Relaxed surfaces of ScAlN2 (Pna21)

Miller indices refer to the conventional cell with roughly a = 5.8 Å, b = 6.8 Å, c = 5.0 Å. A slab's termination, or an adsorbate's site, needn't be the most stable one. Unless it was free, the lattice is the bulk crystal's, which may come from another functional.

A (100) slab with H added as an adsorbate (8 Al, 1 H, 16 N and 8 Sc atoms, net moment 1 μB), relaxed in RPBE with the first 20 atoms held:
33
Lattice="5.104 0 0 0 6.8063 0 0 0 24.7696" pbc="T T F"
Sc 2.639 0.897 6.201
N 4.607 0.964 6.285
N 4.545 4.179 6.505
Al 2.77 4.256 6.757
N 1.98 2.632 7.139
Al 0.049 2.543 7.187
N 2.189 5.937 7.329
Sc 0.003 5.998 7.264
N 4.732 2.413 9.136
Sc 2.583 2.485 9.19
Al 2.665 5.961 9.27
N 4.563 6.061 9.327
N 2.004 0.718 10.098
Al 0.092 0.837 10.15
Sc 0.019 4.233 10.16
N 2.192 4.329 10.207
Sc 2.571 0.83 12.109
N 4.744 0.926 12.062
Al 2.644 4.24 12.12
N 4.556 4.122 12.172
Al 0.102 2.545 13.01
N 2.012 2.648 12.955
Sc 0.01 5.899 13.131
N 2.179 5.832 13.162
N 4.748 2.467 14.906
Sc 2.555 2.559 14.986
Al 2.614 5.84 15.07
N 4.531 5.992 15.179
N 1.954 0.661 15.88
Al 0.055 0.843 15.861
N 2.064 4.273 15.951
Sc 0.067 4.196 16.091
H 2.308 0.667 16.846

A (100) slab (8 Al, 16 N and 8 Sc atoms), relaxed in RPBE with the first 20 atoms held:
32
Lattice="5.104 0 0 0 6.8063 0 0 0 24.7696" pbc="T T F"
Sc 2.639 0.897 6.201
N 4.607 0.964 6.285
N 4.545 4.179 6.505
Al 2.77 4.256 6.757
N 1.98 2.632 7.139
Al 0.049 2.543 7.187
N 2.189 5.937 7.329
Sc 0.003 5.998 7.264
N 4.732 2.413 9.136
Sc 2.583 2.485 9.19
Al 2.665 5.961 9.27
N 4.563 6.061 9.327
N 2.004 0.718 10.098
Al 0.092 0.837 10.15
Sc 0.019 4.233 10.16
N 2.192 4.329 10.207
Sc 2.571 0.83 12.109
N 4.744 0.926 12.062
Al 2.644 4.24 12.12
N 4.556 4.122 12.172
N 2.01 2.658 12.943
Al 0.113 2.557 13.002
N 2.181 5.816 13.136
Sc 0.03 5.888 13.081
N 4.743 2.533 14.941
Sc 2.555 2.595 15.007
Al 2.602 5.946 15.085
N 4.533 6.035 15.132
Al 0.219 0.853 15.515
N 1.994 0.775 15.768
N 2.056 4.367 15.988
Sc 0.088 4.3 16.069

A (013) slab (28 Al, 56 N and 28 Sc atoms), relaxed in r2SCAN with the first 40 atoms held:
112
Lattice="5.7561 0 0 0 20.8667 0 0 0 25.7993" pbc="T T F"
N 3.452 8.398 11.125
N 5.183 18.831 11.125
Al 2.443 6.768 11.17
Al 0.435 17.202 11.17
N 0.349 10.082 11.356
N 2.529 20.515 11.356
Al 5.321 8.391 11.569
Al 3.313 18.824 11.569
N 5.407 1.494 11.811
N 3.227 11.927 11.811
Sc 2.343 10.053 11.889
Sc 0.535 20.486 11.889
Sc 3.413 1.272 12.296
Sc 5.221 11.706 12.296
N 2.305 3.093 12.389
N 0.573 13.526 12.389
N 5.183 4.522 12.741
N 3.452 14.955 12.741
Al 0.435 2.893 12.785
Al 2.443 13.326 12.785
N 2.529 6.206 12.971
N 0.349 16.64 12.971
Al 3.313 4.515 13.184
Al 5.321 14.949 13.184
N 5.407 8.052 13.426
N 3.227 18.485 13.426
Sc 0.535 6.177 13.504
Sc 2.343 16.611 13.504
Sc 3.413 7.83 13.911
Sc 5.221 18.264 13.911
N 2.305 9.651 14.004
N 0.573 20.084 14.004
N 3.452 0.646 14.356
Al 0.435 9.45 14.4
N 5.183 11.08 14.356
Al 2.443 19.884 14.4
N 0.349 2.331 14.586
N 2.529 12.764 14.586
Al 5.321 0.64 14.8
Al 3.313 11.073 14.8
N 2.306 4.012 7.786
N 0.572 14.446 7.786
Sc 2.234 1.992 7.894
Sc 0.645 12.425 7.894
Al 0.576 4.41 8.164
N 5.135 5.697 8.162
N 2.445 7.322 8.227
Al 2.302 14.843 8.164
N 3.499 16.13 8.162
N 0.433 17.755 8.227
Al 3.282 5.686 8.341
Al 5.352 16.119 8.341
N 5.272 9.251 8.549
N 3.362 19.685 8.549
Sc 0.457 7.437 8.583
Sc 2.421 17.87 8.583
Sc 3.292 9.038 8.898
Sc 5.342 19.471 8.898
N 0.776 0.593 8.992
N 2.102 11.026 8.992
N 3.458 1.768 9.502
N 5.176 12.202 9.502
Al 2.53 0.041 9.579
Al 0.348 10.475 9.579
N 0.365 3.478 9.743
N 2.513 13.911 9.743
Al 5.356 1.794 9.89
Al 3.278 12.227 9.89
Sc 2.399 3.513 10.281
N 3.2 5.336 10.267
Sc 0.479 13.947 10.281
N 5.434 15.769 10.267
Sc 5.205 5.215 10.605
Sc 3.429 15.649 10.605
N 0.565 6.969 10.838
N 2.313 17.402 10.838
Sc 2.371 2.358 14.904
Sc 0.507 12.792 14.904
N 3.246 4.205 15.117
N 5.388 14.639 15.117
Sc 5.285 4.083 15.393
Sc 3.349 14.517 15.393
N 0.601 5.84 15.654
N 2.277 16.273 15.654
N 3.488 7.276 16.026
N 5.146 17.71 16.026
Al 2.505 5.677 16.113
Al 0.373 16.11 16.113
N 0.328 9.018 16.154
N 2.55 19.452 16.154
Al 5.352 7.335 16.478
Al 3.282 17.768 16.478
N 5.477 0.26 16.753
N 3.157 10.693 16.753
Sc 3.44 0.19 16.873
Sc 5.194 10.624 16.873
N 2.333 1.947 17.047
N 0.545 12.381 17.047
Al 0.485 1.886 17.115
Sc 2.093 8.517 17.092
Al 2.393 12.319 17.115
Sc 0.785 18.951 17.092
Al 3.373 3.438 17.445
N 5.221 3.378 17.428
N 3.413 13.811 17.428
Al 5.261 13.872 17.445
N 2.536 4.94 17.838
N 0.342 15.373 17.838
N 0.656 7.277 18.056
N 2.222 17.71 18.056
Sc 0.651 5.301 18.157
Sc 2.227 15.734 18.157

A (120) slab (16 Al, 32 N and 16 Sc atoms), relaxed in r2SCAN:
64
Lattice="4.9904 0 0 0 13.347 0 0 0 24.9239" pbc="T T F"
N 1.948 11.588 7.495
Sc 0.048 1.639 7.64
N 2.035 1.759 7.648
Sc 0.068 4.998 7.647
N 1.95 8.106 7.683
N 2.034 4.96 7.878
Al 0.209 8.244 7.94
Al 0.222 11.573 7.913
Sc 2.511 9.887 8.456
N 4.643 9.916 8.468
Sc 2.485 13.26 8.491
Al 2.538 3.308 8.59
Al 2.54 6.61 8.589
N 4.433 6.723 8.557
N 4.649 13.18 8.616
N 4.466 3.311 8.688
N 1.976 3.175 10.395
Al 0.095 3.191 10.495
N 2.142 6.702 10.504
N 1.967 13.09 10.535
Al 0.099 13.238 10.512
Sc 0.001 6.586 10.592
N 2.15 9.938 10.648
Sc 0.015 9.956 10.602
N 4.643 1.54 11.341
N 4.466 11.742 11.449
Sc 2.497 1.498 11.465
N 4.649 4.743 11.546
Sc 2.492 4.837 11.459
Al 2.577 8.277 11.49
Al 2.578 11.609 11.492
N 4.466 8.27 11.652
N 1.97 8.171 13.272
Al 0.083 4.833 13.431
Al 0.082 8.165 13.434
N 2.153 11.699 13.378
Sc 0.002 1.596 13.459
N 1.97 4.7 13.475
Sc 4.987 11.605 13.465
N 2.147 1.555 13.582
Sc 2.511 6.486 14.322
N 4.645 6.503 14.276
Sc 2.496 9.856 14.332
Al 2.594 3.203 14.412
N 4.463 3.351 14.389
N 4.637 9.739 14.42
Al 2.59 13.251 14.429
N 4.471 13.267 14.529
N 1.971 13.131 16.236
N 2.153 3.261 16.308
Al 0.045 9.832 16.335
Al 0.043 13.134 16.334
Sc 4.98 3.182 16.433
N 1.937 9.719 16.367
N 2.147 6.526 16.456
Sc 0.016 6.554 16.468
Al 2.717 4.869 17.011
Al 2.704 8.197 16.984
N 4.529 11.481 17.046
N 4.445 8.335 17.241
N 4.53 1.336 17.276
Sc 2.543 1.455 17.284
Sc 2.564 11.444 17.277
N 4.443 4.854 17.429

A (102) slab (20 Al, 40 N and 20 Sc atoms), relaxed in r2SCAN with the first 31 atoms held:
80
Lattice="6.7537 0 0 0 12.5473 0 0 0 26.803" pbc="T T F"
Sc 4.214 8.093 11.216
N 2.424 6.939 11.34
Al 0.853 8.037 11.336
Sc 2.54 0.838 11.641
Al 5.901 0.965 11.682
N 2.639 11.347 11.954
N 5.801 11.625 12.029
N 4.115 4.433 12.231
Sc 5.916 5.453 12.361
N 0.953 4.299 12.485
Al 2.524 5.396 12.481
Sc 0.837 10.745 12.786
Al 4.23 10.871 12.827
N 0.738 8.707 13.099
N 4.329 8.984 13.173
N 6.015 1.793 13.376
Sc 4.214 2.812 13.505
N 2.424 1.658 13.63
Al 0.853 2.756 13.625
Sc 2.54 8.105 13.931
Al 5.901 8.231 13.971
N 2.639 6.066 14.243
N 5.801 6.343 14.318
N 4.115 11.7 14.521
Sc 5.916 0.171 14.65
Al 2.524 0.115 14.77
N 0.953 11.565 14.774
Sc 0.837 5.464 15.075
Al 4.23 5.59 15.116
N 0.738 3.426 15.388
N 4.329 3.703 15.463
N 6.077 9.576 7.901
Sc 1.011 8.739 8.317
Al 4.68 8.659 8.453
N 0.79 6.835 8.75
N 5.911 0.127 8.924
N 4.33 6.977 8.885
Sc 4.17 1.064 9.044
Sc 2.573 6.014 9.3
N 2.497 12.439 9.329
Al 0.823 0.589 9.353
Al 5.953 6.227 9.463
N 2.686 3.958 9.618
Sc 5.905 10.732 9.68
N 4.028 9.709 9.855
N 5.854 4.469 10.051
Al 2.543 10.736 10.197
N 0.989 9.661 10.278
Sc 0.868 3.562 10.461
Al 4.256 3.677 10.531
N 0.739 1.536 10.919
N 4.327 1.779 11.02
N 6 7.139 11.257
Sc 4.284 10.023 15.56
N 6.076 9.013 15.777
Al 0.93 9.967 15.911
Sc 2.525 2.674 15.977
N 2.522 8.856 16.057
Al 5.909 2.866 16.179
N 2.625 0.759 16.585
N 5.847 1.058 16.663
Al 2.498 7.123 16.689
N 4.061 6.252 16.854
N 0.956 6.229 17.096
Sc 5.77 7.389 17.111
Al 4.256 0.321 17.417
Sc 0.853 12.507 17.397
N 4.403 11.038 17.484
Al 0.893 4.504 17.737
Sc 4.154 4.477 17.771
N 0.879 10.413 17.787
N 2.373 3.525 18.038
N 6.028 3.765 17.966
Al 5.85 9.995 17.987
Sc 3.067 9.735 18.226
N 4.806 8.574 18.493
Al 2.476 1.821 18.814
N 4.145 1.241 19.038
Sc 5.983 1.948 19.013
N 0.947 0.963 19.128

A (103) slab (28 Al, 56 N and 28 Sc atoms), relaxed in r2SCAN with the first 42 atoms held:
112
Lattice="6.7537 0 0 0 17.9749 0 0 0 26.0805" pbc="T T F"
N 2.424 9.726 11.068
Sc 4.214 10.886 11.092
Al 0.853 10.815 11.204
Sc 0.837 0.872 11.389
Al 4.23 0.992 11.445
N 0.738 16.785 11.439
N 4.329 17.051 11.549
N 4.115 7.127 11.633
N 0.953 6.961 11.867
Sc 5.916 8.122 11.891
Al 2.524 8.05 12.003
N 2.639 14.02 12.238
Sc 2.54 16.082 12.188
Al 5.901 16.202 12.244
N 5.801 14.286 12.348
N 6.015 4.362 12.432
N 2.424 4.196 12.666
Sc 4.214 5.357 12.69
Al 0.853 5.285 12.802
N 0.738 11.255 13.037
Sc 0.837 13.317 12.987
Al 4.23 13.437 13.043
N 4.329 11.521 13.147
N 4.115 1.598 13.231
N 0.953 1.431 13.465
Sc 5.916 2.592 13.489
Al 2.524 2.521 13.601
N 2.639 8.49 13.836
Sc 2.54 10.552 13.786
Al 5.901 10.672 13.842
N 5.801 8.756 13.946
N 6.015 16.808 14.03
N 2.424 16.641 14.264
Sc 4.214 17.802 14.288
Al 0.853 17.731 14.4
N 0.738 5.726 14.635
Sc 0.837 7.787 14.585
Al 4.23 7.907 14.641
N 4.329 5.991 14.745
N 4.115 14.043 14.829
N 0.953 13.877 15.063
Sc 5.916 15.037 15.087
N 6.096 12.769 7.518
N 5.943 3.035 7.723
Al 6.127 14.5 7.659
Sc 4.242 4.051 7.969
N 2.536 2.955 8.19
Al 0.821 3.546 8.252
Sc 1.119 11.861 8.258
N 0.75 10.033 8.413
Al 4.755 11.869 8.393
N 4.078 0.21 8.576
N 4.309 10.173 8.561
Sc 5.848 1.192 8.686
N 0.913 0.238 8.94
Al 2.537 1.163 8.873
N 2.654 7.077 9.022
Sc 2.563 9.09 8.955
Al 5.92 9.269 9.089
N 6.085 15.484 9.091
N 5.843 7.459 9.388
Sc 4.15 16.458 9.458
N 2.396 15.339 9.578
Al 0.929 16.489 9.564
Sc 0.843 6.471 9.764
Al 4.251 6.599 9.832
N 0.717 4.392 9.87
N 4.176 12.782 9.896
N 4.364 4.654 9.965
N 1.004 12.541 10.281
Sc 6.003 13.712 10.349
Al 2.566 13.687 10.379
Sc 2.57 3.657 10.503
Al 5.89 3.765 10.635
N 2.639 1.63 10.768
N 5.792 1.877 10.844
N 5.992 9.962 10.912
Al 2.511 14.951 15.134
Sc 2.536 4.941 15.174
Al 5.909 5.111 15.392
N 2.657 2.917 15.494
N 5.797 3.23 15.611
N 6.033 11.175 15.703
N 2.46 11.014 15.776
Sc 4.242 12.178 15.959
Sc 0.815 2.202 16.146
Al 0.916 12.002 16.092
N 0.741 0.117 16.267
N 4.364 0.434 16.328
Al 4.255 2.353 16.323
N 4.157 8.341 16.401
Al 5.868 17.452 16.687
N 1.022 8.381 16.797
Al 2.684 9.446 16.854
Sc 2.558 17.487 16.867
Sc 5.652 9.626 17.062
N 2.575 15.508 17.061
N 5.761 15.692 17.102
Al 0.912 6.61 17.207
Sc 4.174 6.555 17.164
N 2.381 5.517 17.303
N 6.052 5.751 17.263
Al 4.207 14.757 17.403
Sc 0.817 14.404 17.527
N 4.362 13.082 17.837
Al 2.488 3.746 17.879
N 1.16 12.562 17.872
N 0.944 2.846 18.048
N 4.14 3.071 18.038
Sc 5.966 3.843 18.097
N 3.871 10.215 18.13
Sc 3.009 11.901 18.655

A (210) slab (16 Al, 32 N and 16 Sc atoms), relaxed in r2SCAN with the first 25 atoms held:
64
Lattice="4.9904 0 0 0 14.6828 0 0 0 24.9675" pbc="T T F"
N 2.15 10.075 10.41
N 4.645 13.86 10.678
Sc 2.495 13.981 10.669
Sc 0 1.258 10.996
N 2.15 1.379 10.986
Sc 2.495 5.074 11.336
N 4.645 5.165 11.255
N 1.971 7.077 11.443
Al 0.087 7.006 11.567
Al 2.582 10.899 12.09
N 4.466 11.039 12.125
N 1.971 12.67 12.188
Al 0.087 12.81 12.222
Al 2.582 2.021 12.745
N 4.466 1.949 12.87
Sc 0 3.952 12.976
N 2.15 3.862 13.057
N 4.645 7.647 13.326
Sc 2.495 7.768 13.316
Sc 0 9.728 13.644
N 2.15 9.849 13.634
N 4.645 13.634 13.903
Sc 2.495 13.543 13.984
N 1.971 0.864 14.09
Al 0.087 0.793 14.215
Sc 0.008 1.693 7.66
N 4.449 14.46 7.659
N 2.049 1.617 7.815
Al 2.666 14.597 7.802
Sc 2.499 5.536 8.031
N 4.582 5.499 8.101
Sc 4.979 7.459 8.329
N 2.103 7.512 8.366
Sc 2.527 11.229 8.676
N 4.535 11.354 8.71
N 1.954 13.213 8.771
Al 0.049 13.177 8.878
Al 2.568 2.458 9.428
N 4.461 2.585 9.442
N 1.962 4.238 9.516
Al 0.068 4.376 9.556
Al 2.568 8.203 10.075
N 4.465 8.132 10.181
Sc 4.971 10.162 10.331
Al 2.557 4.676 14.74
N 4.453 4.792 14.775
N 1.964 6.452 14.835
Al 0.074 6.564 14.867
N 4.446 10.334 15.545
Al 2.568 10.4 15.46
Sc 0.002 12.333 15.665
N 2.146 12.269 15.712
N 4.653 1.573 15.979
Sc 2.466 1.674 15.994
Sc 0.03 3.649 16.335
N 2.045 3.692 16.257
N 4.549 7.289 16.531
Al 0.169 8.995 16.541
Sc 2.496 7.223 16.67
N 1.953 9.14 16.671
Al 2.666 13.388 17.105
Al 0.178 0.253 17.186
N 4.433 13.322 17.328
N 1.941 0.307 17.424

A (102) slab (20 Al, 40 N and 20 Sc atoms), relaxed in r2SCAN with the first 32 atoms held:
80
Lattice="6.7537 0 0 0 12.5473 0 0 0 26.0457" pbc="T T F"
Sc 0.837 1.494 10.884
Al 4.23 1.62 10.925
N 0.738 12.003 11.197
N 4.329 12.28 11.271
N 6.015 5.089 11.474
Sc 4.214 6.108 11.603
N 2.424 4.954 11.728
Al 0.853 6.052 11.723
Sc 2.54 11.401 12.029
Al 5.901 11.527 12.069
N 2.639 9.363 12.341
N 5.801 9.64 12.416
N 4.115 2.449 12.619
Sc 5.916 3.468 12.748
N 0.953 2.314 12.872
Al 2.524 3.411 12.868
Sc 0.837 8.76 13.173
Al 4.23 8.886 13.214
N 0.738 6.722 13.486
N 4.329 6.999 13.561
N 6.015 12.355 13.763
Sc 4.214 0.827 13.893
Al 0.853 0.771 14.013
N 2.424 12.22 14.017
Sc 2.54 6.12 14.318
Al 5.901 6.246 14.359
N 2.639 4.081 14.631
N 5.801 4.359 14.705
N 4.115 9.715 14.908
Sc 5.916 10.734 15.038
N 0.953 9.58 15.162
Al 2.524 10.677 15.157
Sc 2.467 9.372 7.521
Al 5.401 9.326 7.626
N 2.635 7.54 7.903
N 4.2 0.594 8.125
N 5.849 7.667 8.165
Sc 5.93 1.642 8.26
N 0.869 0.511 8.494
Al 2.555 1.172 8.558
Sc 0.844 6.673 8.557
Al 4.212 6.87 8.699
N 0.71 4.648 8.867
N 6.062 10.394 9.023
N 4.273 5.092 9.213
Sc 4.284 11.449 9.268
N 2.419 10.301 9.392
Al 0.824 11.396 9.411
Sc 2.518 4.196 9.72
Al 5.878 4.335 9.763
N 2.648 2.138 10.098
N 5.794 2.394 10.184
N 4.138 7.777 10.421
Sc 5.973 8.683 10.351
Al 2.53 8.68 10.548
N 0.985 7.576 10.614
Sc 0.845 3.384 15.292
Al 4.223 3.575 15.465
N 0.76 1.424 15.832
N 4.314 1.741 15.907
N 5.99 6.972 16.052
Sc 4.218 8.05 16.228
N 2.303 6.958 16.353
Al 0.71 8.086 16.361
Sc 2.574 0.696 16.641
Al 5.889 1 16.715
N 5.793 11.71 16.928
N 2.672 11.145 17.043
Al 2.459 5.285 17.058
Sc 5.962 5.294 17.086
N 4.088 4.488 17.22
N 0.989 4.247 17.315
Al 4.39 10.661 17.434
N 5.147 9.016 17.806
Sc 0.701 10.771 17.819
N 6.65 9.011 17.869
Al 0.904 2.554 18.108
N 5.993 1.953 18.321
Sc 4.162 2.682 18.294
N 2.438 1.676 18.388

A (121) slab (20 Al, 40 N and 20 Sc atoms), relaxed in r2SCAN with the first 32 atoms held:
80
Lattice="7.6182 0 0 -1.08 10.1234 0 0 0 28.3495" pbc="T T F"
N 4.142 1.536 11.818
N 2.254 4.059 11.828
N 0.08 6.731 11.986
N 5.237 9.273 11.98
N 2.242 8.78 12.133
N 1.147 1.329 12.291
N 4.469 6.038 12.32
N 6.643 3.651 12.481
Sc 3.405 7.578 13.343
Al 0.154 2.429 13.442
Al 5.598 4.948 13.429
Sc 1.231 10.118 13.353
Sc 4.753 1.995 13.81
Sc 2.579 4.535 13.82
Al 0.272 7.066 13.822
Al 5.715 9.585 13.809
N 6.603 1.25 14.344
N -0.207 8.85 14.334
N 4.429 3.922 14.502
N 1.967 6.464 14.495
N 6.591 5.971 14.649
N 1.2 3.229 14.835
N 4.416 8.644 14.806
N 3.374 0.842 14.997
Al 2.329 2.139 15.944
Sc 0.136 4.769 15.858
Sc 5.58 7.309 15.868
Al 3.423 9.744 15.957
Sc 6.928 1.726 16.336
Al 4.621 4.257 16.338
Al 2.446 6.776 16.325
Sc 0.404 9.309 16.325
N 5.363 8.996 7.562
Al 5.806 0.167 8.577
Al 6.56 8.163 8.573
Sc 2.502 0.071 8.786
Sc 3.723 7.582 8.768
Al 0.361 2.587 9.152
Al 5.823 5.025 9.198
N 5.623 6.805 9.309
N -0.203 4.241 9.381
N 3.252 9.604 9.421
N 6.638 1.415 9.539
N 1.884 1.744 9.579
N 0.206 8.824 9.723
N 4.445 4.125 9.835
N 2.514 6.622 10.009
Sc 5.534 2.778 10.822
Sc 0.209 0.247 10.876
Al 3.414 5.234 10.892
Al 1.317 7.711 10.908
Al 2.483 2.28 11.303
Sc 0.422 4.8 11.307
Al 3.51 9.882 11.334
Sc 5.822 7.301 11.4
N 2.248 8.556 16.759
N 1.147 1.107 16.943
N 6.322 3.677 16.917
N 4.153 6.04 16.874
N 3.291 3.165 17.21
N 1.199 5.803 17.328
N 5.547 0.425 17.358
N 6.61 8.134 17.507
Sc 2.239 4.457 18.414
Sc 4.463 1.892 18.511
Al 0.225 6.96 18.534
Al 5.626 9.501 18.548
Al 1.424 1.462 18.728
Al 6.747 4.057 18.743
Sc 5.076 6.718 18.761
Sc 2.746 8.977 18.77
N 0.831 3.197 19.247
N 6.692 5.766 19.305
N 2.972 0.708 19.461
N 4.511 8.427 19.522
N 0.122 0.435 19.729
N 1.197 7.989 19.699
N 5.618 2.948 19.775
Sc 7.169 2.204 20.583
Sc 0.64 9.578 20.589

A (122) slab (24 Al, 48 N and 24 Sc atoms), relaxed in r2SCAN with the first 40 atoms held:
96
Lattice="8.3975 0 0 -2.9657 12.1917 0 0 0 27.0574" pbc="T T F"
Sc 3.14 7.737 11.424
Sc 4.509 10.787 11.432
Al 0.384 1.761 11.467
Al 1.728 4.806 11.457
N 3.371 5.695 11.628
N 1.905 2.906 11.688
N 4.9 8.785 11.746
N -2.244 12.093 11.81
Sc -1.059 6.029 12.02
Sc 0.31 9.079 12.028
Al 5.927 2.91 12.118
Al 1.617 12.057 12.128
N 7.57 2.319 12.805
N 0.701 5.408 12.924
N 3.138 11.297 13.013
N 1.954 8.292 13.135
Sc 3.14 2.302 13.319
Sc 4.509 5.352 13.327
Al 5.816 8.518 13.362
Al -1.237 11.562 13.352
N 3.371 0.26 13.522
N 4.9 3.349 13.641
N -1.061 9.663 13.583
N 6.153 6.657 13.705
Sc 7.338 0.594 13.915
Sc 0.31 3.644 13.923
Al 1.617 6.622 14.023
Al 2.961 9.666 14.013
N 4.604 9.075 14.7
N -2.265 12.165 14.819
N 3.138 5.862 14.908
N 1.954 2.857 15.03
Al -1.237 6.127 15.247
Sc 0.174 9.058 15.214
Sc 1.543 12.109 15.222
Al 5.816 3.082 15.257
N 0.406 7.017 15.417
N 7.337 4.228 15.478
N 1.934 10.106 15.536
N 6.153 1.222 15.6
N 7.531 0.528 7.831
Al 0.441 1.455 8.602
Al 4.646 11.093 8.557
N 2.108 1.069 9.124
Sc 6.085 1.315 9.291
N 4.946 3.519 9.274
N 5.905 10.1 9.391
N 5.421 6.699 9.545
Sc 7.111 4.261 9.58
N 3.239 11.248 9.733
N 7.813 2.322 9.91
Al 0.489 7.139 9.889
Al 1.87 10.146 9.892
N 1.815 8.362 9.961
Sc 3.34 2.398 10.101
N 0.463 5.359 10.12
Sc -1.096 11.484 10.09
Al 5.914 8.358 10.154
Al 4.697 5.204 10.26
N -0.836 7.858 10.926
N 0.655 10.86 11.035
N 4.883 1.521 11.305
N 6.093 4.596 11.429
Sc 4.457 7.319 15.705
Al 3.051 4.22 15.832
Sc 5.768 10.407 15.807
Al 1.701 1.094 15.9
N 4.634 3.652 16.643
N 3.188 0.375 16.806
Sc 0.484 3.463 16.77
N 6.14 6.705 16.829
Sc 1.642 6.624 17.006
N -1.025 9.644 16.969
Al 7.225 0.738 17.113
Al 2.926 9.834 17.078
N 0.485 1.55 17.284
N 1.969 4.644 17.36
N 4.39 11 17.472
N 3.285 7.997 17.566
Sc 4.465 1.821 17.744
Sc 5.879 4.849 17.729
Al -1.146 7.939 17.901
Al 0.074 10.974 17.876
N 0.506 7.393 18.501
N 1.745 10.341 18.506
N 6.218 1.232 18.606
Al 3.224 4.226 18.631
Al 4.733 7.231 18.552
Sc -2.454 10.211 18.897
Sc 1.705 1.187 18.971
N 4.463 5.493 18.962
N 3.176 2.52 19.138
N 6.002 8.275 19.223
Sc 1.851 8.469 19.28
N -0.976 11.464 19.313
Sc 3.133 11.648 19.276

A (130) slab (20 Al, 40 N and 20 Sc atoms), relaxed in r2SCAN:
80
Lattice="4.9904 0 0 0 18.542 0 0 0 25.8503" pbc="T T F"
N 1.939 17.622 7.597
Al 0.187 17.628 7.986
N 1.961 14.103 8.205
Sc 2.494 0.835 8.331
Al 0.213 14.266 8.427
N 4.518 0.676 8.524
Sc 0.07 10.975 8.601
Sc 2.509 15.997 8.71
N 4.65 15.997 8.707
N 2.046 10.964 8.821
Sc 0.055 7.591 9.204
N 2.055 7.685 9.181
N 4.444 12.823 9.24
Al 2.544 12.723 9.288
N 1.953 4.082 9.607
Al 2.543 9.424 9.772
N 4.471 9.443 9.868
Al 0.215 4.186 10.047
N 1.958 0.849 10.344
Al 0.073 0.972 10.283
Sc 2.488 5.951 10.257
N 4.654 5.911 10.41
Sc 0.011 16.316 10.829
N 2.15 16.301 10.884
Sc 2.503 2.706 11.018
N 4.639 2.716 10.96
N 2.143 13.083 11.174
Sc 0.002 12.983 11.282
Al 2.579 18.06 11.505
N 4.465 18.184 11.471
N 1.969 9.583 11.564
Al 0.094 9.61 11.675
Al 2.577 14.775 11.95
N 4.468 14.791 12.114
N 1.974 6.127 12.317
Al 0.095 6.29 12.284
Sc 2.493 11.38 12.384
N 4.646 11.289 12.488
N 4.642 8.08 12.731
Sc 2.503 8.069 12.82
Sc 0.007 3.093 13.03
N 2.147 3.082 13.119
N 2.151 18.415 13.363
N 4.469 5.035 13.534
Sc 4.988 18.324 13.467
Al 2.59 4.872 13.566
N 1.973 14.913 13.736
Al 0.082 14.929 13.9
Al 2.589 1.552 14.176
N 4.464 1.579 14.287
Al 0.084 11.644 14.345
N 1.97 11.52 14.379
Sc 2.497 16.721 14.568
N 4.638 16.621 14.676
Sc 0.008 8.456 14.833
N 2.143 8.446 14.89
Sc 2.506 13.388 15.021
N 4.646 13.403 14.967
N 2.159 5.251 15.44
N 4.453 10.313 15.506
Sc 4.983 5.211 15.593
Al 2.568 10.19 15.567
Al 2.71 6.976 15.804
N 1.975 1.719 15.983
Al 0.048 1.738 16.078
N 4.449 7.08 16.244
Sc 2.55 3.571 16.647
N 1.948 16.881 16.61
Al 0.049 16.981 16.562
N 4.55 3.477 16.669
N 4.541 0.198 17.03
Sc 0.014 13.707 17.14
N 2.154 13.707 17.143
Sc 2.565 0.187 17.249
N 2.023 10.486 17.327
Al 2.708 15.438 17.423
Sc 4.989 10.327 17.52
N 4.456 15.601 17.645
Al 2.682 12.076 17.864
N 4.434 12.082 18.253
